Relaxed structures from a DFT study of Si on C's site next to interstitial H in SiC (P63mc); 4H polytype, on the C site with 4 Si at 1.89 Å

They can include metastable forms, forms that only their symmetry keeps from distorting, and reference structures, such as a clean host or a free molecule. Many lattices were held, and may come from another functional. Learned potentials proposed many of the starting structures, and made any amorphous part.

A supercell with the defect (79 C, 1 H and 81 Si atoms, charge +1), relaxed in r2SCAN:
161
Lattice="-6.1558 10.6622 0 7.6948 -2.6655 -10.0772 -12.3116 -5.3311 0" pbc="T T T"
Si -3.076 0 -10.075
Si -10.838 2.626 -8.279
C -6.198 -5.282 -8.197
C -3.047 -5.268 -8.192
C -7.702 -2.669 -8.196
C -4.621 -2.661 -8.189
C 1.514 -2.662 -8.193
C 4.553 -2.67 -8.187
C -1.53 -2.639 -8.193
C -9.21 -0.061 -8.197
C -6.152 -0.002 -8.187
C -3.078 -0.003 -8.189
C 0.004 0.008 -8.192
C 3.075 -0.001 -8.189
C -1.542 2.643 -8.193
C -7.625 2.664 -8.191
C -4.589 2.667 -8.191
C 1.539 2.667 -8.188
C -6.154 5.334 -8.188
C -3.086 5.328 -8.189
C -0.036 5.281 -8.186
Si -6.177 -3.52 -7.556
Si -3.057 -3.504 -7.561
Si -0.011 -3.548 -7.56
Si -7.675 -0.922 -7.555
Si -4.614 -0.888 -7.559
Si -1.532 -0.874 -7.561
Si 1.532 -0.886 -7.562
Si -6.102 1.776 -7.558
Si -3.071 1.767 -7.559
Si 0.002 1.776 -7.562
Si 3.074 1.775 -7.559
Si -4.618 4.44 -7.556
Si -1.567 4.4 -7.56
Si -3.13 7.106 -7.56
Si -4.631 -5.94 -7.469
Si 4.601 -0.89 -7.546
Si -8.999 1.627 -7.469
Si 1.531 4.433 -7.546
Si -7.68 4.453 -7.547
H -9.806 3.23 -7.406
Si -0.243 6.97 -7.409
C -7.691 -6.226 -5.656
C -9.234 -3.553 -5.667
C -6.163 -3.55 -5.661
C -3.081 -3.547 -5.668
C -10.777 -0.879 -5.656
C -7.695 -0.893 -5.66
C -4.622 -0.89 -5.669
C -1.539 -0.885 -5.667
C 1.537 -0.888 -5.668
C -6.149 1.777 -5.662
C -3.079 1.774 -5.666
C 0 1.78 -5.668
C -7.702 4.44 -5.655
C -4.622 4.441 -5.663
C -1.547 4.437 -5.666
C -6.163 7.108 -5.667
C -3.089 7.106 -5.665
C -12.358 1.752 -5.573
C -9.206 1.752 -5.613
C -10.783 4.482 -5.613
Si -3.084 -0.003 -5.052
Si 3.08 -0.002 -5.051
Si 1.539 2.671 -5.051
Si -6.173 -5.315 -5.007
Si -7.699 -2.666 -5.033
Si -4.62 -2.662 -5.039
Si -1.543 -2.663 -5.049
Si -9.229 -0.02 -5.006
Si -6.154 -0.001 -5.037
Si 0 0.003 -5.049
Si -10.78 2.663 -5.035
Si -7.675 2.668 -5.012
Si -4.612 2.665 -5.037
Si -1.542 2.664 -5.049
Si -9.224 5.349 -5.013
Si -6.157 5.332 -5.037
Si -3.084 5.329 -5.039
Si -0.013 5.304 -4.999
Si -4.623 7.996 -5.049
Si -1.57 8 -4.999
C -9.219 -5.335 -3.171
C -4.619 -2.667 -3.151
C -10.769 -2.65 -3.17
C -6.158 0 -3.15
C -3.09 -0.006 -3.17
C 0.003 0.002 -3.152
C -10.772 2.666 -3.151
C -1.54 2.674 -3.167
C -3.077 5.331 -3.152
C -7.704 7.991 -3.168
C -4.61 7.991 -3.167
C -7.696 -2.666 -3.147
C -12.314 -0.01 -3.126
C -9.233 -0.004 -3.132
C -13.86 2.669 -3.126
C -7.688 2.669 -3.136
C -4.616 2.665 -3.15
C -12.315 5.335 -3.132
C -9.229 5.334 -3.136
C -6.155 5.332 -3.15
Si -10.735 -4.421 -2.581
Si -1.567 0.901 -2.572
Si -6.157 8.855 -2.57
Si -7.692 -4.44 -2.513
Si -12.311 -1.784 -2.519
Si -9.23 -1.776 -2.513
Si -6.156 -1.777 -2.518
Si -3.08 -1.778 -2.529
Si -13.855 0.886 -2.51
Si -10.772 0.887 -2.512
Si -7.691 0.89 -2.513
Si -4.62 0.888 -2.523
Si -15.395 3.558 -2.518
Si -12.312 3.555 -2.511
Si -9.231 3.554 -2.514
Si -6.15 3.557 -2.512
Si -3.079 3.556 -2.524
Si -10.77 6.222 -2.513
Si -7.691 6.219 -2.516
Si -4.615 6.217 -2.525
C -10.706 -4.404 -0.704
C -1.569 0.906 -0.688
C -6.153 8.852 -0.686
C -12.309 -1.78 -0.624
C -9.227 -1.769 -0.621
C -6.155 -1.776 -0.624
C -13.851 0.888 -0.619
C -10.772 0.89 -0.621
C -7.691 0.894 -0.625
C -4.617 0.888 -0.625
C -15.39 3.557 -0.623
C -12.308 3.554 -0.62
C -9.232 3.553 -0.624
C -6.151 3.558 -0.621
C -3.078 3.556 -0.63
C -13.84 6.221 -0.621
C -10.766 6.221 -0.622
C -7.691 6.221 -0.622
C -4.614 6.218 -0.63
C -9.235 8.884 -0.63
Si 0.039 0.024 -0.359
Si -7.692 -2.663 0.001
Si -10.764 -2.648 -0.011
Si -12.311 0.003 -0.001
Si -9.228 0.01 -0.002
Si -6.159 0.001 -0.003
Si -3.085 -0.007 -0.01
Si -13.847 2.665 0
Si -7.691 2.669 -0.002
Si -4.616 2.665 -0.001
Si -1.541 2.675 -0.017
Si -15.37 5.33 -0.01
Si -12.301 5.332 0
Si -9.231 5.327 -0.002
Si -6.153 5.334 0
Si -3.078 5.33 -0.005
Si -10.776 7.995 -0.001
Si -7.704 7.996 -0.009
Si -4.609 7.99 -0.017
